Relaxed structures from a DFT study of these cases:
- an O vacancy with 2 N in place of 2 O beside it near the interface of amorphous HfO2 on amorphous InGa3Zn2O8
- an O vacancy near the interface of amorphous HfO2 on amorphous InGa3Zn2O8

They can include metastable forms and reference structures, such as a clean host or a free molecule. Learned potentials proposed many of the starting structures, and made any amorphous part.

A periodic cell (Ga30Hf40In10N2O157Zn20, charge +3, net moment 1 μB), relaxed in HSE06:
259
Lattice="11 0 0 0 11 0 0 0 25.96" pbc="T T T"
Ga 0.893 4.88 0.167
O 0.65 1.416 0.458
Ga 1.863 9.342 0.533
O 4.467 10.94 0.639
O 4.577 5.726 0.732
O 0.617 8.015 0.765
Zn 4.881 1.855 0.94
O 10.316 5.835 0.944
O 3.504 8.448 0.873
In 9.687 2.405 1.008
O 7.745 9.92 1.329
O 1.897 5.576 1.615
O 7.278 5.824 1.731
Zn 7.188 7.926 1.748
Zn 7.327 0.793 1.787
In 9.822 9.806 1.854
O 1.048 10.349 1.895
O 3.26 1.963 2.097
Zn 5.771 4.566 2.052
Ga 4.618 9.767 2.081
Ga 1.469 1.314 2.154
O 6.269 2.611 2.155
Ga 0.543 6.793 2.243
Zn 2.764 3.853 2.296
In 3.515 6.814 2.394
O 9.143 7.772 2.35
O 9.391 0.854 2.463
O 8.984 3.657 2.52
Ga 9.001 5.53 2.542
O 0.913 3.142 2.554
O 5.362 8.088 2.76
O 5.868 0.036 3.09
O 1.746 7.85 3.163
O 4.19 4.819 3.301
O 3.397 10.156 3.402
O 10.693 5.776 3.541
Zn 7.603 2.901 3.618
Ga 1.55 9.673 3.649
Zn 4.131 1.011 3.653
O 1.215 0.727 4.018
Ga 0.413 4.146 4.01
O 10.351 9.628 4.021
O 8.327 5.973 4.338
In 10.134 0.819 4.475
In 9.147 7.896 4.493
Ga 5.606 7.834 4.59
Ga 6.823 10.646 4.598
O 3.74 7.006 4.685
O 7.207 8.868 4.721
O 8.1 0.978 5
O 10.418 2.979 5.039
O 6.723 3.564 5.147
O 1.874 4.777 5.081
Ga 3.724 5.134 5.087
O 3.751 1.867 5.28
O 1.741 9.414 5.527
O 6.015 6.382 5.63
Ga 7.39 5.163 5.662
Ga 2.978 8.165 5.898
In 1.988 1.029 5.971
O 6.018 0.243 6.153
Zn 5.149 2.826 6.15
O 4.738 8.772 6.28
O 9.913 7.741 6.437
O 10.803 0.286 6.502
Zn 0.064 9.293 6.538
Ga 7.581 1.22 6.827
Ga 10.593 3.267 6.832
O 4.16 4.479 6.765
Zn 1.479 5.574 6.788
Zn 6.026 7.427 7.206
Ga 4.834 10.386 7.21
O 1.222 2.502 7.25
O 2.318 7.21 7.345
O 10.788 5.006 7.377
O 8.061 5.283 7.446
O 3.087 10.887 7.418
O 6.428 2.422 7.624
O 9.144 2.376 7.598
Ga 9.559 6.408 7.649
O 8.322 10.868 7.951
Ga 9.999 0.694 8.159
O 7.369 7.969 8.403
O 4.894 6.575 8.524
O 0.531 9.591 8.485
Ga 4.37 4.595 8.665
Zn 2.13 2.3 8.867
In 7.712 3.577 8.904
Ga 2.25 10.135 8.901
O 5.626 10.502 8.903
Ga 3.227 7.183 8.991
O 4.013 2.794 9.114
Zn 5.523 1.544 9.216
Ga 7.476 9.665 9.165
O 10.267 6.983 9.323
O 2.822 5.496 9.61
O 3.446 8.901 9.593
O 10.594 1.17 9.768
O 5.986 4.609 9.78
Ga 10.576 8.765 9.815
O 2.316 0.547 10.009
In 6.455 6.825 9.986
O 7.25 1.917 10.182
O 8.947 9.407 10.341
O 8.996 4.218 10.464
O 1.609 3.066 10.572
O 6.516 8.985 10.818
Ga 4.856 9.89 10.767
Ga 9.838 6.013 10.871
In 10.585 2.899 11.019
Zn 0.705 0.195 11.173
O 8.133 6.661 11.217
O 0.702 9.21 11.223
O 4.955 0.805 11.252
Ga 2.154 4.851 11.271
In 3.203 1.94 11.432
O 0.24 4.937 11.404
O 5.173 6.443 11.587
Ga 5.262 4.639 11.654
Ga 6.486 1.849 11.822
O 3.634 3.9 11.934
Ga 8.208 8.459 11.971
Zn 8.011 4.325 12.269
O 10.562 1.344 12.446
O 4.242 9.202 12.372
O 10.324 6.927 12.598
N 6.327 3.529 12.727
O 2.079 6.15 12.743
Zn 9.098 0.228 12.778
O 2.138 0.738 12.784
Zn 5.519 7.838 12.878
Ga 0.117 8.56 12.868
O 7.246 0.621 12.977
O 9.499 9.423 12.993
O 1.085 3.476 13.445
Zn 2.997 10.103 13.393
O 9.41 4.269 13.491
O 7.297 7.98 13.495
Hf 0.225 5.272 13.582
O 1.44 8.53 14.147
Hf 0.924 1.688 14.162
Hf 2.789 6.894 14.481
N 4.502 5.579 14.555
O 4.869 6.886 14.594
Zn 8.241 6.84 14.707
Hf 6.652 0.752 14.88
O 4.908 1.895 14.984
Hf 5.814 3.816 14.992
O 10.144 2.183 15.149
O 1.54 5.585 15.22
O 2.871 10.414 15.235
O 0.226 10.869 15.173
O 7.48 2.55 15.293
O 7.298 5.171 15.366
O 10.026 5.788 15.379
Hf 9.069 3.915 15.608
O 5.412 10.287 15.551
O 8.126 10.656 15.576
O 2.207 2.018 15.759
Hf 1.322 9.492 16.241
Hf 9.669 0.585 16.262
Hf 3.918 0.684 16.384
O 7.862 7.676 16.421
O 2.637 7.803 16.491
O 10.868 7.951 16.702
Hf 6.292 8.935 16.779
O 10.939 3.9 16.93
Hf 0.511 6.037 16.915
O 5.492 3.995 16.96
Hf 1.775 3.027 17.418
O 5.39 7.205 17.403
O 8.448 4.29 17.524
O 5.747 1.063 17.561
O 10.402 10.255 17.632
Hf 6.86 5.669 17.67
O 2.46 10.476 17.663
O 9.335 1.69 17.928
O 2.113 4.968 17.917
Hf 9.198 8.38 17.867
O 3.44 2.018 18.06
O 7.621 9.711 18.076
O 5.051 9.566 18.28
Hf 3.639 8.028 18.381
O 0.854 1.761 18.614
Hf 5.329 2.87 18.713
Hf 9.956 3.582 18.823
O 10.681 5.741 18.788
O 8.196 6.803 18.775
O 1.634 7.634 19.007
O 6.044 4.837 19.296
Hf 10.074 0.397 19.356
Hf 6.391 10.979 19.356
Hf 2.676 0.476 19.478
O 3.798 6.449 19.601
O 10.112 8.386 19.645
O 6.918 2.1 19.739
Hf 1.729 5.702 19.864
O 4.623 0.903 20.069
O 3.161 9.46 20.099
O 0.71 3.923 20.185
O 8.795 4.468 20.157
O 0.814 10.748 20.181
O 8.361 10.854 20.245
O 4.297 3.418 20.402
Hf 9.435 6.431 20.449
O 9.85 2.102 20.492
Hf 0.967 8.757 20.613
O 6.167 9.773 21.045
Hf 4.752 5.318 21.099
O 2.343 1.708 21.153
Hf 7.629 3.226 21.298
O 0.409 6.742 21.255
O 8.093 7.663 21.347
Hf 0.548 2.417 21.549
O 2.656 5.562 21.664
O 6.636 4.88 21.913
Hf 4.367 9.038 21.871
Hf 8.137 9.601 21.867
Hf 4.236 2.027 22.001
O 5.306 7.168 21.988
O 10.317 9.507 21.955
O 2.319 8.373 22.165
O 9.117 5.607 22.394
O 6.25 2.123 22.483
O 4.153 10.962 22.514
O 4.249 3.979 22.862
Hf 7.25 6.633 22.918
O 8.698 2.832 22.972
Hf 1.665 6.692 23.066
O 0.51 3.543 23.151
O 0.437 0.984 23.252
O 7.299 8.642 23.539
O 8.714 10.746 23.528
Hf 10.708 10.17 23.765
Hf 9.637 4.417 23.931
O 0.359 8.196 23.944
O 4.327 8.922 23.999
O 3.212 1.743 24.059
Hf 7.142 2.158 24.393
O 3.163 6.327 24.372
O 0.345 5.793 24.506
O 5.848 5.919 24.46
Hf 3.972 10.868 24.547
O 6.115 0.284 24.608
Hf 1.304 2.19 24.69
Hf 4.185 4.458 24.748
O 8.584 6.408 24.67
O 1.96 10.344 24.974
O 8.09 3.837 25.163
Hf 7.534 9.947 25.169
Hf 4.694 7.443 25.33
O 5.474 2.989 25.369
Hf 10.23 7.367 25.381
O 10.716 3.502 25.537
O 2.378 3.828 25.526
O 9.647 9.394 25.522
Zn 7.258 5.447 25.816
O 8.198 1.207 25.9
O 6.361 8.334 25.942

A periodic cell (Ga30Hf40In10N2O157Zn20, charge +2), relaxed in HSE06:
259
Lattice="11 0 0 0 11 0 0 0 25.96" pbc="T T T"
Ga 0.906 4.875 0.171
O 0.668 1.397 0.45
Ga 1.884 9.329 0.536
O 4.481 10.936 0.64
O 4.594 5.73 0.714
O 0.671 7.973 0.744
Zn 4.883 1.851 0.938
O 10.324 5.821 0.947
O 3.532 8.445 0.875
In 9.719 2.403 1.03
O 7.756 9.93 1.33
O 1.908 5.556 1.628
O 7.297 5.827 1.709
Zn 7.341 0.802 1.783
Zn 7.208 7.928 1.758
In 9.835 9.817 1.86
O 1.054 10.33 1.892
Zn 5.809 4.553 2.033
O 3.265 1.959 2.102
Ga 4.641 9.758 2.083
Ga 1.48 1.298 2.153
O 6.279 2.589 2.155
Ga 0.551 6.782 2.25
Zn 2.757 3.84 2.323
O 9.184 7.789 2.325
In 3.534 6.805 2.381
O 9.411 0.852 2.474
O 0.887 3.119 2.532
O 8.958 3.638 2.526
Ga 9.01 5.506 2.53
O 5.383 8.08 2.77
O 5.884 0.023 3.091
O 1.759 7.841 3.157
O 4.237 4.802 3.256
O 3.405 10.165 3.38
O 10.694 5.755 3.54
Zn 7.587 2.879 3.647
Zn 4.159 1.009 3.651
Ga 1.571 9.661 3.653
O 1.232 0.715 4.018
Ga 0.438 4.132 4.016
O 10.37 9.628 4.026
O 8.296 6 4.277
In 10.148 0.813 4.49
In 9.179 7.886 4.481
Ga 5.62 7.806 4.611
Ga 6.834 10.61 4.593
O 3.761 6.978 4.653
O 7.229 8.835 4.706
O 8.1 0.958 5
O 10.421 2.967 5.035
O 1.937 4.694 5.004
Ga 3.768 5.11 5.03
O 6.677 3.602 5.135
O 3.791 1.861 5.28
O 1.782 9.389 5.524
Ga 7.441 5.169 5.644
O 6.017 6.343 5.659
Ga 2.957 8.074 5.909
In 2.03 1.002 5.964
O 6.039 0.153 6.165
Zn 5.138 2.844 6.196
O 4.723 8.723 6.28
O 9.957 7.728 6.411
O 10.833 0.271 6.503
Zn 0.106 9.27 6.53
Ga 7.581 1.139 6.839
Ga 10.621 3.235 6.831
O 3.987 4.498 6.797
Zn 1.857 5.166 6.95
O 1.29 2.509 7.217
Zn 5.996 7.389 7.242
Ga 4.841 10.327 7.232
O 8.279 5.218 7.322
O 2.293 7.108 7.32
O 10.997 4.937 7.383
O 3.108 10.883 7.422
O 9.181 2.324 7.586
O 6.445 2.368 7.59
Ga 9.777 6.326 7.574
O 8.34 10.812 7.971
Ga 10.017 0.641 8.166
O 7.328 7.913 8.444
O 4.841 6.585 8.547
O 0.547 9.585 8.476
Ga 4.444 4.606 8.745
In 7.782 3.563 8.838
Zn 2.158 2.283 8.863
Ga 2.268 10.13 8.907
O 5.636 10.49 8.921
Ga 3.176 7.176 8.973
O 4.036 2.802 9.117
Zn 5.565 1.566 9.236
Ga 7.498 9.593 9.192
O 10.328 6.942 9.3
O 6.16 4.659 9.493
O 2.782 5.47 9.58
O 3.437 8.885 9.573
O 10.597 1.133 9.773
Ga 10.634 8.72 9.811
O 2.334 0.549 10.004
In 6.447 6.703 10.006
O 7.283 1.96 10.188
O 8.995 9.312 10.333
O 9.028 4.211 10.432
O 1.586 3.041 10.551
Ga 9.853 5.98 10.83
Ga 4.93 9.939 10.762
O 6.575 9.008 10.852
In 10.558 2.878 11.019
Zn 0.724 0.193 11.174
O 4.996 0.872 11.241
Ga 2.12 4.836 11.232
O 0.75 9.205 11.215
O 8.136 6.574 11.258
In 3.226 1.953 11.412
O 0.234 4.916 11.422
O 5.156 6.493 11.598
Ga 6.487 2.01 11.817
O 3.567 3.904 11.934
Ga 8.247 8.419 11.972
Zn 7.919 4.542 12.23
O 4.281 9.288 12.347
O 10.566 1.328 12.447
Ga 4.962 4.921 12.47
O 10.337 6.948 12.559
O 2.066 6.148 12.731
Zn 9.074 0.225 12.755
O 2.151 0.754 12.78
N 6.311 3.617 12.808
Zn 5.519 7.909 12.907
Ga 0.153 8.563 12.86
O 7.255 0.728 12.951
O 9.531 9.433 12.978
Zn 2.998 10.107 13.381
O 1.036 3.483 13.468
O 9.346 4.343 13.493
O 7.332 7.96 13.492
Hf 0.21 5.291 13.578
O 1.485 8.513 14.141
Hf 0.923 1.688 14.151
N 4.549 5.498 14.326
Hf 2.847 6.823 14.47
O 4.88 6.935 14.552
Zn 8.255 6.835 14.722
Hf 6.67 0.804 14.849
O 4.918 1.925 15.03
O 10.145 2.192 15.145
Hf 5.807 3.863 15.073
O 1.558 5.55 15.225
O 2.91 10.397 15.234
O 0.244 10.871 15.187
O 7.495 2.566 15.357
O 10.046 5.809 15.393
O 7.296 5.2 15.453
O 5.448 10.322 15.546
O 8.138 10.686 15.535
Hf 9.076 3.928 15.6
O 2.218 2.004 15.751
Hf 1.358 9.477 16.216
Hf 9.672 0.596 16.253
Hf 3.945 0.677 16.386
O 7.894 7.712 16.415
O 2.647 7.769 16.506
O 10.892 7.962 16.713
Hf 6.3 8.933 16.755
O 10.956 3.905 16.929
Hf 0.547 6.049 16.91
O 5.491 4.016 17.04
Hf 1.788 3.025 17.398
O 5.423 7.203 17.432
O 8.477 4.298 17.541
O 5.755 1.072 17.597
O 10.375 10.261 17.64
Hf 6.88 5.662 17.71
O 2.454 10.473 17.66
O 9.349 1.699 17.93
O 2.136 4.956 17.928
Hf 9.214 8.397 17.864
O 3.446 2.013 18.064
O 7.612 9.717 18.063
O 5.042 9.578 18.249
Hf 3.659 8.017 18.376
O 0.864 1.779 18.619
Hf 5.33 2.861 18.746
Hf 9.979 3.587 18.818
O 10.711 5.739 18.792
O 8.22 6.814 18.782
O 1.658 7.626 19.018
Hf 6.402 10.978 19.346
Hf 10.086 0.406 19.351
O 6.081 4.824 19.356
Hf 2.686 0.478 19.472
O 3.821 6.441 19.607
O 10.137 8.382 19.646
O 6.931 2.093 19.76
Hf 1.753 5.695 19.868
O 4.631 0.908 20.079
O 3.179 9.461 20.101
O 0.724 3.93 20.212
O 8.82 4.472 20.164
O 0.826 10.748 20.173
O 8.376 10.844 20.235
O 4.287 3.421 20.419
Hf 9.464 6.434 20.446
O 9.859 2.104 20.499
Hf 0.985 8.758 20.609
O 6.18 9.77 21.04
Hf 4.772 5.318 21.114
O 2.352 1.697 21.16
Hf 7.646 3.235 21.298
O 0.43 6.745 21.261
O 8.118 7.667 21.35
Hf 0.56 2.417 21.55
O 2.675 5.569 21.674
O 6.654 4.88 21.941
Hf 4.383 9.04 21.867
Hf 8.153 9.604 21.865
Hf 4.246 2.025 22.009
O 5.326 7.173 21.987
O 10.331 9.514 21.954
O 2.332 8.38 22.172
O 9.141 5.609 22.396
O 6.261 2.129 22.492
O 4.173 10.962 22.519
O 4.263 3.978 22.875
Hf 7.274 6.637 22.917
O 8.715 2.83 22.973
Hf 1.679 6.697 23.068
O 0.522 3.537 23.158
O 0.454 0.978 23.257
O 7.314 8.648 23.54
O 8.732 10.746 23.532
Hf 10.723 10.168 23.767
Hf 9.655 4.417 23.931
O 0.36 8.191 23.94
O 4.348 8.923 23.997
O 3.224 1.735 24.065
Hf 7.158 2.164 24.396
O 3.178 6.334 24.375
O 0.36 5.79 24.512
O 5.864 5.928 24.452
O 6.133 0.286 24.615
Hf 3.987 10.864 24.552
Hf 1.317 2.188 24.691
O 8.603 6.415 24.667
Hf 4.197 4.466 24.758
O 1.981 10.326 24.974
O 8.099 3.847 25.154
Hf 7.553 9.951 25.172
Hf 4.719 7.446 25.325
O 5.487 2.994 25.378
Hf 10.246 7.368 25.39
O 10.727 3.495 25.543
O 2.39 3.828 25.523
O 9.67 9.396 25.532
Zn 7.27 5.457 25.801
O 8.223 1.216 25.9
O 6.384 8.335 25.946

A periodic cell (Ga30Hf40In10N2O157Zn20, charge +1, net moment 1 μB), relaxed in HSE06:
259
Lattice="11 0 0 0 11 0 0 0 25.96" pbc="T T T"
Ga 0.869 4.807 0.206
O 0.642 1.3 0.366
Ga 1.825 9.304 0.562
O 4.518 5.721 0.729
O 4.314 10.972 0.664
O 0.621 7.943 0.772
O 3.489 8.448 0.915
Zn 4.756 1.879 0.997
O 10.27 5.793 0.955
In 9.701 2.456 1.097
O 7.684 9.955 1.312
Zn 7.276 0.845 1.73
O 1.837 5.49 1.677
O 7.19 5.856 1.694
Zn 7.086 7.96 1.795
In 9.761 9.832 1.829
O 1.001 10.32 1.914
Ga 1.381 1.284 2.109
Zn 5.718 4.583 2.093
Ga 4.519 9.777 2.116
O 3.133 2.027 2.173
O 6.199 2.62 2.162
Ga 0.504 6.745 2.271
O 9.062 7.798 2.313
O 0.564 3.031 2.352
In 3.47 6.795 2.434
O 9.329 0.869 2.454
Ga 8.877 5.604 2.547
O 8.868 3.718 2.588
Zn 2.622 3.848 2.673
O 5.254 8.09 2.88
O 5.759 0.064 3.018
O 1.696 7.841 3.155
O 4.226 4.942 3.354
O 3.313 10.191 3.447
O 10.558 5.787 3.557
Zn 4.035 1.032 3.699
Zn 7.488 2.902 3.678
Ga 1.486 9.66 3.7
Ga 0.148 4.064 3.856
O 1.136 0.763 4.019
O 10.257 9.675 3.976
O 8.108 6.134 4.261
In 10.041 0.817 4.484
O 1.879 4.342 4.513
In 9.033 7.995 4.473
Ga 6.712 10.681 4.522
O 7.091 8.923 4.721
O 3.543 6.995 4.831
Ga 5.468 7.874 4.753
O 7.965 1.054 4.905
O 10.281 2.959 5.03
O 6.517 3.734 5.09
Ga 3.441 5.142 5.082
O 3.665 2.009 5.268
Ga 7.261 5.299 5.627
O 1.604 9.363 5.557
In 1.857 1.256 5.943
O 5.892 6.486 5.869
O 5.867 0.291 6.034
Ga 2.783 8.112 6.079
Zn 4.998 3.009 6.155
O 9.792 7.887 6.396
O 4.561 8.793 6.354
O 10.749 0.345 6.514
Ga 7.444 1.251 6.748
Zn 10.995 9.359 6.654
Ga 10.453 3.397 6.804
O 3.658 4.702 6.896
Ga 4.676 10.481 7.132
O 10.933 5.129 7.184
O 8.24 5.23 7.206
O 1.098 2.657 7.275
O 2.939 0.059 7.352
O 9.03 2.369 7.467
O 6.301 2.487 7.499
Ga 9.632 6.442 7.483
Zn 5.524 7.348 7.528
Zn 1.784 5.353 7.576
O 2.094 7.357 7.593
O 8.22 10.87 7.81
Ga 9.87 0.739 8.156
O 7.114 7.874 8.468
O 0.374 9.762 8.637
In 7.662 3.694 8.709
O 5.56 10.661 8.738
Ga 2.13 10.331 8.849
Zn 1.951 2.466 8.919
Ga 4.239 4.776 8.947
Ga 7.341 9.634 8.938
Zn 5.433 1.685 9.119
O 3.873 2.92 9.129
O 4.487 6.783 9.057
O 9.954 7.075 9.222
O 6.061 4.846 9.373
Ga 2.71 7.408 9.405
O 2.427 5.462 9.554
O 3.384 9.211 9.574
O 10.417 1.243 9.776
O 9.354 4.122 9.842
O 2.158 0.701 10.033
O 7.181 2.127 10.033
Ga 10.593 8.73 10.002
In 6.419 6.792 10.223
O 8.875 9.555 10.235
Ga 9.664 5.81 10.517
O 1.216 7.857 10.588
O 6.379 9.195 10.628
O 1.414 3.161 10.652
Ga 4.717 10.073 10.66
Zn 0.565 0.324 11.098
O 4.928 0.982 11.093
In 10.403 2.903 11.13
In 3.188 2.1 11.356
Ga 1.915 4.894 11.357
O 8.098 6.15 11.369
O 0.014 5.216 11.585
Ga 6.494 1.996 11.671
O 3.622 4.112 11.66
Ga 7.783 9.729 11.729
O 0.012 9.622 11.926
O 5.399 6.507 12.018
O 7.344 0.461 12.44
O 4.365 9.452 12.361
Ga 1.021 8.023 12.487
O 10.695 1.4 12.567
Zn 7.816 4.694 12.604
Ga 4.975 4.832 12.6
O 2.06 6.343 12.756
O 2.441 0.951 12.919
N 6.334 3.442 12.905
Zn 5.633 8.14 13.091
O 7.55 8.65 13.144
O 1.232 3.716 13.274
O 10.486 7.305 13.353
Zn 10.274 10.631 13.419
O 9.377 4.301 13.614
Zn 3.17 10.254 13.552
Hf 0.156 5.391 13.756
Hf 1.188 1.981 14.133
O 1.952 8.586 14.061
Zn 8.886 7.823 14.268
Hf 7.024 0.623 14.431
N 4.379 5.091 14.443
Hf 3.115 6.87 14.637
O 8.774 10.612 14.709
O 4.966 7.731 14.891
O 5.269 1.657 15.013
O 0.409 10.944 15.098
O 10.494 2.367 15.235
Hf 5.729 3.647 15.182
O 1.65 5.624 15.241
O 5.998 10.272 15.412
O 7.967 2.034 15.466
O 3.097 10.451 15.462
O 7.239 4.857 15.56
O 10.184 5.63 15.625
O 2.387 2.432 15.655
Hf 9.139 3.907 15.713
O 8.059 7.829 15.998
Hf 9.701 0.773 16.096
Hf 1.425 9.424 16.174
Hf 6.185 8.508 16.441
Hf 4.517 0.381 16.483
O 2.646 7.628 16.557
O 10.965 7.939 16.68
Hf 0.711 6.035 16.992
O 0.129 3.839 17.131
O 5.429 3.777 17.152
O 10.159 10.254 17.449
Hf 1.955 2.967 17.452
O 8.514 4.16 17.637
O 5.488 6.985 17.582
O 6.057 1.002 17.72
Hf 9.154 8.345 17.731
O 4.817 9.585 17.673
Hf 6.857 5.384 17.816
O 9.481 1.702 17.897
O 7.445 9.467 17.949
O 2.188 10.001 17.884
O 3.568 1.671 17.951
O 2.289 4.9 17.995
Hf 3.617 7.973 18.413
O 1.042 1.524 18.559
O 8.243 6.701 18.613
Hf 5.356 2.641 18.887
Hf 10.072 3.511 18.879
O 10.78 5.659 18.867
O 1.671 7.483 19.045
Hf 10.221 0.312 19.209
Hf 6.584 10.851 19.327
Hf 2.723 0.316 19.42
O 6.188 4.558 19.489
O 10.127 8.322 19.542
O 3.845 6.356 19.686
O 7.013 1.949 19.879
Hf 1.784 5.578 19.921
O 4.707 0.815 20.042
O 3.402 9.332 20.061
O 8.496 10.685 20.118
O 0.848 3.754 20.175
O 8.888 4.404 20.23
O 0.853 10.626 20.222
O 9.965 1.961 20.441
O 4.216 3.338 20.444
Hf 9.458 6.384 20.402
Hf 0.913 8.643 20.587
O 6.229 9.684 21
O 2.391 1.515 21.131
Hf 4.72 5.238 21.206
Hf 7.599 3.238 21.317
O 0.392 6.666 21.282
O 8.093 7.603 21.303
Hf 0.601 2.247 21.538
O 2.649 5.5 21.751
Hf 8.197 9.536 21.841
Hf 4.42 8.97 21.878
Hf 4.227 1.933 22.039
O 6.611 4.849 22.017
O 5.314 7.111 22.012
O 10.328 9.376 21.969
O 2.318 8.333 22.122
O 9.115 5.6 22.409
O 6.224 2.101 22.523
O 4.227 10.891 22.533
O 4.23 3.914 22.914
Hf 7.262 6.611 22.93
O 8.682 2.786 22.956
O 0.466 3.446 23.108
Hf 1.653 6.68 23.099
O 0.465 0.889 23.229
O 7.284 8.629 23.504
O 8.743 10.683 23.511
Hf 10.731 10.098 23.781
Hf 9.642 4.36 23.894
O 3.175 1.653 24.028
O 0.357 8.137 23.972
O 4.306 8.869 24.018
Hf 7.102 2.163 24.423
O 3.139 6.318 24.399
O 0.327 5.734 24.519
O 5.821 5.917 24.473
Hf 3.937 10.803 24.569
O 6.094 0.253 24.668
Hf 1.273 2.158 24.667
O 8.552 6.436 24.678
Hf 4.153 4.449 24.794
O 1.93 10.226 24.954
O 8.05 3.861 25.108
Hf 7.528 9.925 25.152
O 5.423 2.966 25.406
Hf 10.215 7.31 25.41
Hf 4.677 7.414 25.367
O 10.682 3.455 25.527
O 2.338 3.79 25.474
O 9.647 9.362 25.54
Zn 7.237 5.447 25.806
O 8.206 1.245 25.892
O 6.338 8.337 25.947
